Relaxed structures from a DFT study of gaseous ZnCl(hmds); name: (bis(trimethylsilyl)amido)chlorozinc

They can include metastable forms and fragments. An ion may have rearranged or come apart. Learned potentials proposed many of the starting structures.

The neutral form of ZnCl(hmds) (6 C, 1 Cl, 18 H, 1 N, 2 Si and 1 Zn atoms, singlet), relaxed in ωB97X-D3(BJ):
29
pbc="F F F"
Zn -2.285 -1.084 -0.016
Cl -4.177 -1.985 -0.026
C 2.171 -1.204 -0.252
Si 0.603 -1.204 0.771
C 0.994 -0.522 2.471
C -0.021 -2.966 0.97
N -0.648 -0.306 -0.004
Si -0.541 1.235 -0.77
C 0.452 2.439 0.264
C -2.295 1.878 -0.976
C 0.245 1.11 -2.466
H 2.569 -0.184 -0.372
H 2.953 -1.809 0.234
H 1.993 -1.618 -1.257
H 0.097 -0.524 3.111
H 1.768 -1.127 2.971
H 1.361 0.514 2.412
H -0.936 -3.012 1.586
H 0.729 -3.598 1.473
H -0.242 -3.43 -0.006
H 1.492 2.095 0.388
H 0.486 3.429 -0.217
H 0.014 2.56 1.267
H -2.798 1.999 -0.003
H -2.302 2.859 -1.476
H -2.911 1.204 -1.599
H 1.276 0.731 -2.402
H -0.325 0.424 -3.114
H 0.277 2.095 -2.961

The cation of ZnCl(hmds) (6 C, 1 Cl, 18 H, 1 N, 2 Si and 1 Zn atoms, charge +1, doublet), relaxed in ωB97X-D3(BJ):
29
pbc="F F F"
Zn 1.008 -1.139 -2.023
Cl 1.829 -2.056 -3.672
C 1.101 1.684 1.536
Si 1.416 -0.002 0.836
C 1.06 -1.398 2.013
C 3.088 -0.159 0.033
N 0.252 -0.297 -0.514
Si -1.505 0.094 -0.661
C -1.485 1.882 -1.178
C -2.33 -0.214 0.969
C -2.112 -1.031 -2.013
H 1.811 1.861 2.36
H 0.085 1.786 1.945
H 1.263 2.473 0.785
H 1.807 -1.354 2.824
H 1.149 -2.385 1.535
H 0.062 -1.31 2.467
H 3.265 -1.166 -0.384
H 3.884 0.007 0.776
H 3.239 0.588 -0.765
H -2.525 2.182 -1.387
H -0.901 2.049 -2.096
H -1.096 2.536 -0.385
H -1.913 0.408 1.775
H -2.264 -1.271 1.266
H -3.399 0.038 0.876
H -3.189 -0.87 -2.186
H -1.987 -2.096 -1.755
H -1.613 -0.838 -2.979

The anion of ZnCl(hmds) (6 C, 1 Cl, 18 H, 1 N, 2 Si and 1 Zn atoms, charge -1, doublet), relaxed in ωB97X-D3(BJ):
29
pbc="F F F"
Zn -1.513 -1.822 1.477
Cl -2.351 -0.768 3.345
C 0.347 -1.25 -2.47
Si -0.827 -0.41 -1.25
C -2.545 -1.096 -1.609
C -0.887 1.415 -1.748
N -0.389 -0.644 0.364
Si 0.819 0.197 1.208
C 0.241 1.871 1.848
C 2.354 0.515 0.144
C 1.415 -0.788 2.696
H 1.368 -0.846 -2.376
H 0.018 -1.112 -3.514
H 0.394 -2.332 -2.262
H -2.59 -2.182 -1.423
H -3.301 -0.617 -0.965
H -2.827 -0.915 -2.661
H -1.192 1.523 -2.803
H -1.616 1.956 -1.122
H 0.09 1.908 -1.625
H 1.027 2.378 2.434
H -0.053 2.535 1.018
H -0.639 1.72 2.494
H 2.124 1.12 -0.747
H 3.122 1.053 0.727
H 2.792 -0.437 -0.199
H 1.796 -1.776 2.387
H 0.594 -0.943 3.415
H 2.228 -0.254 3.217

The neutral form of Zn(hmds) (6 C, 18 H, 1 N, 2 Si and 1 Zn atoms, doublet), relaxed in ωB97X-D3(BJ):
28
pbc="F F F"
Zn -2.17 -1.737 -0.142
C 2.175 -0.703 0.663
Si 0.397 -0.833 1.242
C 0.114 -2.56 1.93
C 0.142 0.389 2.642
N -0.709 -0.57 -0.048
Si -0.625 0.648 -1.258
C 0.627 0.228 -2.589
C -0.172 2.315 -0.529
C -2.311 0.792 -2.08
H 2.385 -1.427 -0.14
H 2.87 -0.905 1.495
H 2.402 0.304 0.279
H 0.809 -2.768 2.76
H -0.907 -2.682 2.331
H 0.275 -3.333 1.16
H 0.309 1.424 2.304
H 0.835 0.189 3.476
H -0.887 0.327 3.033
H 0.647 1.001 -3.375
H 0.381 -0.735 -3.066
H 1.642 0.144 -2.171
H -0.153 3.09 -1.313
H 0.825 2.293 -0.06
H -0.899 2.623 0.239
H -2.612 -0.151 -2.569
H -2.297 1.568 -2.863
H -3.093 1.067 -1.353

The cation of Zn(hmds) (6 C, 18 H, 1 N, 2 Si and 1 Zn atoms, charge +1, singlet), relaxed in ωB97X-D3(BJ):
28
pbc="F F F"
Zn -1.695 -1.34 -0.096
C 2.331 -1.381 0.804
Si 0.656 -0.785 1.335
C -0.446 -2.28 1.821
C 0.745 0.416 2.746
N -0.287 -0.188 0.01
Si -0.532 0.905 -1.312
C 0.807 0.787 -2.591
C -0.825 2.649 -0.752
C -2.16 0.16 -2.005
H 2.263 -2.129 0
H 2.879 -1.829 1.648
H 2.932 -0.538 0.429
H -0.109 -2.892 2.673
H -1.461 -1.932 2.131
H -0.508 -3.01 0.979
H 1.292 1.322 2.44
H 1.28 -0.019 3.605
H -0.256 0.726 3.083
H 0.587 1.431 -3.458
H 0.939 -0.245 -2.952
H 1.768 1.121 -2.167
H -1.057 3.307 -1.605
H 0.079 3.048 -0.263
H -1.653 2.713 -0.03
H -1.996 -0.89 -2.347
H -2.601 0.655 -2.886
H -2.972 0.215 -1.24

The anion of Zn(hmds) (6 C, 18 H, 1 N, 2 Si and 1 Zn atoms, charge -1, singlet), relaxed in ωB97X-D3(BJ):
28
pbc="F F F"
Zn -2.686 -1.757 0.11
C 2.182 -0.645 0.708
Si 0.36 -0.835 1.208
C 0.215 -2.58 1.918
C 0.127 0.335 2.682
N -0.735 -0.571 -0.034
Si -0.64 0.598 -1.232
C 0.622 0.203 -2.592
C -0.163 2.325 -0.602
C -2.285 0.83 -2.133
H 2.437 -1.346 -0.105
H 2.851 -0.853 1.563
H 2.398 0.375 0.35
H 0.948 -2.743 2.728
H -0.794 -2.761 2.324
H 0.392 -3.334 1.133
H 0.263 1.384 2.372
H 0.839 0.12 3.499
H -0.897 0.235 3.08
H 0.626 0.975 -3.382
H 0.383 -0.767 -3.058
H 1.641 0.132 -2.177
H -0.138 3.062 -1.424
H 0.832 2.316 -0.126
H -0.89 2.673 0.151
H -2.614 -0.109 -2.608
H -2.195 1.601 -2.918
H -3.08 1.138 -1.434
